Relaxed crystal structures

V2N3 (P-3m1), relaxed in r2SCAN:
{"group": "P-3m1", "cell": {"a": 2.906, "c": 7.349}, "sites": [["N", "1a", 0, 0, 0], ["V", "2d", "1/3", "2/3", 0.1819], ["N", "2d", "1/3", "2/3", 0.7079]]}

Be2FeN2 (P-3m1), relaxed in r2SCAN:
{"group": "P-3m1", "cell": {"a": 2.894, "c": 5.215}, "sites": [["Fe", "1a", 0, 0, 0], ["Be", "2d", "1/3", "2/3", 0.6354], ["N", "2d", "1/3", "2/3", 0.2862]]}
